Relaxed structures from a DFT study of Na in place of Ba at the 180° domain wall on (100) in tetragonal BaTiO3

They can include metastable forms and reference structures, such as a clean host or a free molecule. Learned potentials proposed many of the starting structures, and made any amorphous part.

The defect with the wall at one place (Ba35NaO108Ti36, charge -1), relaxed in r2SCAN+rVV10:
180
Lattice="8.3186 0 0 0 7.8106 0 -0.0004 0 35.1627" pbc="T T T"
Ba 4.15 0.02 0.006
Ba 8.31 0.02 0.006
O 2.07 1.971 0.002
O 6.229 1.971 0.002
Ba 4.15 3.925 0.006
Ba 8.31 3.925 0.006
O 2.07 5.877 0.002
O 6.229 5.877 0.002
O 2.121 0.019 1.954
O 6.28 0.019 1.954
O 0.107 1.972 1.964
Ti 1.939 1.973 1.97
O 4.266 1.972 1.964
Ti 6.099 1.972 1.97
O 2.121 3.924 1.954
O 6.28 3.924 1.954
O 0.107 5.877 1.964
Ti 1.939 5.878 1.97
O 4.266 5.877 1.964
Ti 6.099 5.877 1.97
Ba 4.092 0.019 3.921
Ba 8.252 0.019 3.922
O 2.116 1.972 3.909
O 6.276 1.971 3.909
Ba 4.092 3.924 3.922
Ba 8.252 3.925 3.922
O 2.116 5.877 3.909
O 6.276 5.877 3.909
O 2.113 0.019 5.864
O 6.272 0.019 5.863
O 0.106 1.972 5.871
Ti 1.933 1.971 5.889
O 4.264 1.972 5.87
Ti 6.091 1.972 5.887
O 2.113 3.925 5.863
O 6.272 3.924 5.863
O 0.106 5.877 5.871
Ti 1.933 5.877 5.889
O 4.264 5.877 5.87
Ti 6.091 5.877 5.887
Ba 4.088 0.019 7.838
Ba 8.248 0.019 7.837
O 2.115 1.973 7.816
O 6.272 1.971 7.814
Ba 4.087 3.925 7.839
Ba 8.249 3.924 7.835
O 2.115 5.877 7.816
O 6.272 5.876 7.814
O 2.11 0.021 9.77
O 6.267 0.018 9.767
O 0.102 1.973 9.776
Ti 1.928 1.97 9.808
O 4.26 1.973 9.786
Ti 6.087 1.975 9.803
O 2.11 3.925 9.774
O 6.268 3.923 9.768
O 0.102 5.876 9.776
Ti 1.928 5.875 9.809
O 4.26 5.876 9.786
Ti 6.087 5.878 9.803
O 2.094 1.971 11.728
O 6.283 1.971 11.716
Ba 8.248 3.924 11.747
O 2.093 5.88 11.727
O 6.283 5.877 11.716
Ba 4.085 0.019 11.753
Ba 8.24 0.018 11.758
Ba 4.075 3.925 11.771
O 2.131 0.02 13.66
O 6.26 0.019 13.674
O 0.076 1.94 13.706
Ti 1.878 1.941 13.725
O 4.285 1.974 13.681
Ti 6.112 1.954 13.709
O 2.067 3.926 13.681
O 6.287 3.924 13.678
O 0.076 5.909 13.707
Ti 1.878 5.906 13.725
O 4.286 5.874 13.681
Ti 6.113 5.893 13.709
Ba 4.081 0.019 15.627
Na 7.953 0.018 15.626
O 2.14 1.986 15.627
O 6.272 1.962 15.627
Ba 4.082 3.924 15.627
Ba 8.236 3.923 15.627
O 2.14 5.865 15.627
O 6.272 5.886 15.627
O 0.078 1.94 17.548
Ti 1.88 1.939 17.528
Ti 6.115 1.956 17.544
O 0.077 5.908 17.548
Ti 1.879 5.903 17.529
Ti 6.115 5.895 17.544
O 2.134 0.02 17.595
O 6.262 0.018 17.58
O 4.287 1.974 17.573
O 2.069 3.927 17.573
O 6.29 3.923 17.576
O 4.288 5.874 17.573
Ba 4.09 0.019 19.502
Ba 8.244 0.018 19.496
O 2.096 1.971 19.527
O 6.286 1.97 19.539
Ba 4.08 3.924 19.484
Ba 8.252 3.924 19.508
O 2.096 5.88 19.527
O 6.286 5.876 19.539
Ti 1.938 1.971 21.446
Ti 1.938 5.877 21.446
O 2.122 0.019 21.489
O 6.279 0.018 21.492
O 0.107 1.973 21.477
O 4.265 1.973 21.467
Ti 6.097 1.973 21.451
O 2.123 3.925 21.485
O 6.281 3.924 21.491
O 0.107 5.876 21.477
O 4.265 5.875 21.467
Ti 6.097 5.876 21.451
Ba 4.154 0.019 23.421
Ba 8.313 0.02 23.421
O 2.071 1.972 23.443
O 6.228 1.971 23.444
Ba 4.153 3.925 23.42
Ba 8.315 3.925 23.423
O 2.072 5.876 23.443
O 6.228 5.876 23.444
O 2.022 0.019 25.394
O 6.181 0.018 25.395
Ti 2.203 1.973 25.372
O 4.035 1.972 25.393
Ti 6.361 1.973 25.374
O 8.194 1.971 25.393
O 2.022 3.924 25.395
O 6.181 3.924 25.395
Ti 2.202 5.878 25.372
O 4.035 5.877 25.393
Ti 6.361 5.878 25.374
O 8.194 5.877 25.393
Ba 0.047 0.02 27.338
Ba 4.206 0.02 27.339
Ba 0.047 3.925 27.339
Ba 4.206 3.925 27.338
O 2.023 1.971 27.352
O 6.182 1.971 27.353
O 2.023 5.876 27.352
O 6.182 5.876 27.353
O 2.024 0.018 29.304
O 6.183 0.018 29.304
Ti 2.205 1.974 29.291
O 4.032 1.972 29.3
Ti 6.364 1.974 29.291
O 8.191 1.972 29.3
O 2.024 3.924 29.304
O 6.183 3.924 29.304
Ti 2.205 5.879 29.291
O 4.032 5.877 29.3
Ti 6.364 5.879 29.291
O 8.191 5.877 29.3
Ba 0.046 0.02 31.253
Ba 4.205 0.02 31.253
O 2.022 1.971 31.257
O 6.181 1.971 31.257
Ba 0.046 3.925 31.253
Ba 4.205 3.925 31.253
O 2.022 5.876 31.257
O 6.181 5.876 31.257
O 2.019 0.018 33.213
O 6.178 0.018 33.213
Ti 2.2 1.973 33.209
O 4.032 1.972 33.207
Ti 6.359 1.973 33.209
O 8.192 1.972 33.207
O 2.019 3.924 33.213
O 6.178 3.924 33.213
Ti 2.2 5.878 33.209
O 4.032 5.877 33.207
Ti 6.359 5.878 33.209
O 8.192 5.877 33.207
